Relaxed structures: P4/nmm LaOCl(001) on P42/mnm SnO2(110)

5 cells of LaOCl(001) on 4 of SnO2(110), with [2-10] along [1-12]; the film is strained by +3.7% and −1.1% in the plane and −1.2% along its normal. The learned potential PET-MAD placed the film on the substrate, for up to three pairs of terminations. DFT then relaxed up to 6 Å on each side of the interface, with the rest of the substrate held and the rest of the film rigid, and the same atoms of each slab alone.

The strained slab of P4/nmm LaOCl(001) alone (30 Cl, 30 La and 30 O atoms), relaxed in r2SCAN+rVV10:
90
Lattice="6.4097 6.7203 0 -6.4097 6.7203 0 0 0 32" pbc="T T F"
Cl -1.288 2.722 6.617
Cl 3.838 5.41 6.617
Cl -0.007 6.756 6.617
Cl -3.854 8.098 6.617
Cl 1.275 10.788 6.617
La -0.007 0.034 8.002
La 1.274 4.066 8.002
La -2.572 5.411 8.002
La 2.557 8.098 8.002
La -1.289 9.443 8.003
O 0.635 2.051 9.189
O -3.211 3.395 9.189
O 3.198 3.394 9.195
O -0.647 4.738 9.194
O -4.493 6.082 9.195
O 1.917 6.083 9.19
O -1.929 7.427 9.189
O 4.48 7.426 9.194
O 0.635 8.771 9.195
O -0.648 11.459 9.189
La -1.289 2.723 10.381
La 3.838 5.41 10.381
La -0.007 6.755 10.38
La -3.853 8.099 10.381
La 1.275 10.786 10.381
Cl -0.007 0.033 11.704
Cl 1.275 4.066 11.704
Cl -2.571 5.41 11.704
Cl 2.557 8.098 11.704
Cl -1.289 9.442 11.704
Cl -1.289 2.723 13.491
Cl 3.838 5.411 13.491
Cl -0.007 6.755 13.491
Cl -3.853 8.099 13.491
Cl 1.275 10.787 13.491
La -0.008 0.034 14.812
La 1.274 4.066 14.812
La -2.572 5.41 14.812
La 2.556 8.099 14.812
La -1.29 9.443 14.812
O 0.633 2.05 15.995
O -3.213 3.394 15.995
O 3.196 3.394 16.008
O -0.649 4.739 16.008
O -4.495 6.083 16.008
O 1.915 6.082 15.995
O -1.931 7.426 15.995
O 4.478 7.427 16.008
O 0.633 8.771 16.008
O -0.649 11.459 15.995
La -1.29 2.723 17.19
La 3.837 5.411 17.19
La -0.008 6.755 17.19
La -3.854 8.099 17.19
La 1.274 10.787 17.19
Cl -0.007 0.033 18.512
Cl 1.275 4.066 18.512
Cl -2.571 5.41 18.512
Cl 2.557 8.098 18.512
Cl -1.289 9.442 18.512
Cl -1.289 2.723 20.298
Cl 3.838 5.411 20.298
Cl -0.007 6.755 20.298
Cl -3.853 8.099 20.298
Cl 1.275 10.787 20.298
La -0.006 0.035 21.64
La 1.276 4.067 21.64
La -2.57 5.411 21.64
La 2.558 8.099 21.64
La -1.288 9.443 21.64
O 0.637 2.053 22.817
O -3.209 3.397 22.817
O 3.201 3.395 22.829
O -0.644 4.739 22.829
O -4.49 6.083 22.829
O 1.919 6.085 22.817
O -1.927 7.429 22.817
O 4.483 7.427 22.829
O 0.638 8.771 22.829
O -0.645 11.461 22.817
La -1.289 2.724 24.011
La 3.839 5.412 24.011
La -0.007 6.756 24.011
La -3.853 8.1 24.011
La 1.275 10.788 24.011
Cl -0.006 0.036 25.413
Cl 1.276 4.068 25.413
Cl -2.57 5.412 25.413
Cl 2.558 8.1 25.413
Cl -1.288 9.444 25.413
